Relaxed structures: Be(0001) on LiF(110) (rock salt structure)

The metal film is strained to fit the substrate, and the learned potential PET-MAD placed it. DFT then relaxed the substrate's upper half and the film's two nearest planes, with the rest of the film rigid.

The interface (48 Be, 30 F and 30 Li atoms), relaxed in r2SCAN+rVV10:
108
Lattice="-5.619 3.9732 0 -2.8095 -7.9465 0 0 0 25.9503" pbc="T T F"
F -2.813 -5.959 5.5
F -5.622 -1.986 5.5
F -2.813 -1.986 5.5
F -5.622 1.988 5.5
F -2.813 1.988 5.5
Li -5.62 -3.98 5.62
Li -2.81 -3.98 5.62
Li -5.62 -0.006 5.62
Li -2.81 -0.006 5.62
Li -5.62 3.967 5.62
Li -4.218 -5.962 6.802
Li -7.028 -1.989 6.802
Li -4.218 -1.989 6.802
Li -1.409 -1.989 6.802
Li -4.218 1.984 6.802
F -7.026 -3.972 6.854
F -4.217 -3.972 6.854
F -1.407 -3.972 6.854
F -4.217 0.001 6.854
F -1.407 0.001 6.854
F -2.809 -5.96 8.313
Li -5.619 -3.973 8.313
Li -2.809 -3.973 8.313
F -5.619 -1.987 8.313
F -2.809 -1.987 8.313
Li -5.619 0 8.313
Li -2.809 0 8.313
Li 0 0 8.313
F -5.619 1.987 8.313
F -2.81 1.987 8.313
Li -4.208 -5.956 9.678
F -7.03 -3.984 9.653
F -4.205 -3.965 9.653
F -1.408 -3.969 9.744
Li -7.025 -1.992 9.678
Li -4.221 -1.987 9.671
Li -1.402 -1.988 9.696
F -4.212 -0.001 9.662
F -1.397 -0.007 9.745
Li -4.205 1.985 9.672
F -2.804 -5.962 11.142
Li -8.406 -3.982 11.13
Li -5.612 -3.976 11.094
Li -2.819 -3.968 11.129
F -5.644 -1.966 11.111
Li -5.59 -0.025 11.135
Li -2.833 0.02 11.127
F -2.772 1.959 11.113
F -2.738 -1.962 11.19
F -5.678 1.959 11.187
F -7.01 -4.061 12.309
F -4.212 -3.893 12.31
F -4.207 -0.003 12.344
Li -4.217 -5.737 12.437
Li -7.008 -2.217 12.432
Li -4.226 -1.963 12.445
Li -4.191 1.956 12.447
Li -1.396 -1.989 12.528
F -1.474 -4.126 12.759
F -1.299 0.15 12.777
Be -1.592 -4.264 14.373
Be -1.179 0.299 14.387
Be -5.613 -3.979 15.022
Be -3.723 -5.326 15.082
Be -3.485 -2.956 15.074
Be -7.449 -2.61 15.077
Be -1.359 -2.001 15.127
Be -5.371 -1.691 15.084
Be -3.305 -0.698 15.065
Be -5.107 0.707 15.054
Be -3.012 1.654 15.091
Be -4.908 2.938 15.074
Be -4.27 -4.072 16.845
Be -8.265 -3.732 16.816
Be -1.934 -0.747 16.837
Be -5.926 -0.425 16.817
Be -4.497 -6.379 16.877
Be -2.402 -5.395 16.869
Be -6.38 -5.064 16.862
Be -2.167 -3.075 16.866
Be -6.15 -2.747 16.878
Be -4.034 -1.75 16.879
Be -3.799 0.564 16.863
Be -5.68 1.889 16.901
Be -3.73 -5.295 18.666
Be -1.623 -4.301 18.666
Be -5.603 -3.97 18.666
Be -3.496 -2.977 18.666
Be -7.476 -2.646 18.666
Be -1.389 -1.984 18.666
Be -5.369 -1.653 18.666
Be -3.262 -0.659 18.666
Be -1.155 0.334 18.666
Be -5.135 0.665 18.666
Be -3.028 1.659 18.666
Be -4.901 2.983 18.666
Be -4.511 -6.398 20.451
Be -2.403 -5.405 20.451
Be -6.383 -5.074 20.451
Be -4.276 -4.081 20.451
Be -8.257 -3.75 20.451
Be -2.169 -3.087 20.451
Be -6.149 -2.756 20.451
Be -4.042 -1.763 20.451
Be -1.935 -0.77 20.451
Be -5.915 -0.438 20.451
Be -3.808 0.555 20.451
Be -5.681 1.879 20.451

The substrate's slab alone (30 F and 30 Li atoms), relaxed in r2SCAN+rVV10:
60
Lattice="-5.619 3.9732 0 -2.8095 -7.9465 0 0 0 25.9503" pbc="T T F"
F -2.813 -5.959 5.5
F -5.622 -1.986 5.5
F -2.813 -1.986 5.5
F -5.622 1.988 5.5
F -2.813 1.988 5.5
Li -5.62 -3.98 5.62
Li -2.81 -3.98 5.62
Li -5.62 -0.006 5.62
Li -2.81 -0.006 5.62
Li -5.62 3.967 5.62
Li -4.218 -5.962 6.802
Li -7.028 -1.989 6.802
Li -4.218 -1.989 6.802
Li -1.409 -1.989 6.802
Li -4.218 1.984 6.802
F -7.026 -3.972 6.854
F -4.217 -3.972 6.854
F -1.407 -3.972 6.854
F -4.217 0.001 6.854
F -1.407 0.001 6.854
F -2.809 -5.96 8.313
Li -5.619 -3.973 8.313
Li -2.809 -3.973 8.313
F -5.619 -1.987 8.313
F -2.809 -1.987 8.313
Li -5.619 0 8.313
Li -2.809 0 8.313
Li 0 0 8.313
F -5.619 1.987 8.313
F -2.81 1.987 8.313
Li -4.216 -5.96 9.657
F -7.026 -3.973 9.681
F -4.216 -3.973 9.681
F -1.407 -3.973 9.681
Li -7.026 -1.987 9.657
Li -4.216 -1.987 9.657
Li -1.407 -1.987 9.657
F -4.216 0 9.681
F -1.407 0 9.681
Li -4.216 1.987 9.657
F -2.812 -5.96 11.12
F -5.622 -1.987 11.12
F -2.812 -1.987 11.12
F -5.622 1.987 11.12
F -2.812 1.987 11.12
Li -5.622 -3.974 11.184
Li -2.812 -3.974 11.184
Li -5.622 0 11.184
Li -2.812 0 11.184
Li -0.003 0 11.184
Li -4.218 -5.96 12.353
Li -7.027 -1.987 12.353
Li -4.218 -1.987 12.353
Li -1.408 -1.987 12.353
Li -4.218 1.986 12.353
F -7.027 -3.974 12.469
F -4.218 -3.974 12.469
F -1.408 -3.974 12.469
F -4.218 -0.001 12.469
F -1.408 -0.001 12.469

The strained film alone (48 Be atoms), relaxed in r2SCAN+rVV10:
48
Lattice="-5.619 3.9732 0 -2.8095 -7.9465 0 0 0 25.9503" pbc="T T F"
Be -3.669 -5.349 14.747
Be -1.562 -4.356 14.746
Be -5.542 -4.025 14.746
Be -3.435 -3.032 14.746
Be -7.415 -2.701 14.747
Be -1.328 -2.038 14.746
Be -5.308 -1.707 14.747
Be -3.201 -0.714 14.747
Be -1.094 0.279 14.747
Be -5.074 0.61 14.746
Be -2.967 1.604 14.746
Be -4.84 2.928 14.746
Be -4.446 -6.44 16.569
Be -2.339 -5.447 16.569
Be -6.319 -5.116 16.569
Be -4.212 -4.123 16.569
Be -8.192 -3.792 16.569
Be -2.105 -3.129 16.569
Be -6.085 -2.798 16.569
Be -3.978 -1.805 16.569
Be -1.871 -0.812 16.569
Be -5.851 -0.481 16.569
Be -3.744 0.513 16.569
Be -5.617 1.837 16.569
Be -3.677 -5.35 18.365
Be -1.57 -4.356 18.365
Be -5.55 -4.025 18.365
Be -3.443 -3.032 18.365
Be -7.423 -2.701 18.365
Be -1.336 -2.039 18.365
Be -5.316 -1.708 18.365
Be -3.209 -0.714 18.365
Be -1.102 0.279 18.365
Be -5.082 0.61 18.365
Be -2.975 1.604 18.365
Be -4.848 2.928 18.365
Be -4.458 -6.453 20.15
Be -2.351 -5.46 20.15
Be -6.331 -5.129 20.15
Be -4.224 -4.136 20.15
Be -8.204 -3.805 20.15
Be -2.116 -3.142 20.15
Be -6.097 -2.811 20.15
Be -3.989 -1.818 20.15
Be -1.882 -0.825 20.15
Be -5.862 -0.493 20.15
Be -3.755 0.5 20.15
Be -5.628 1.824 20.15
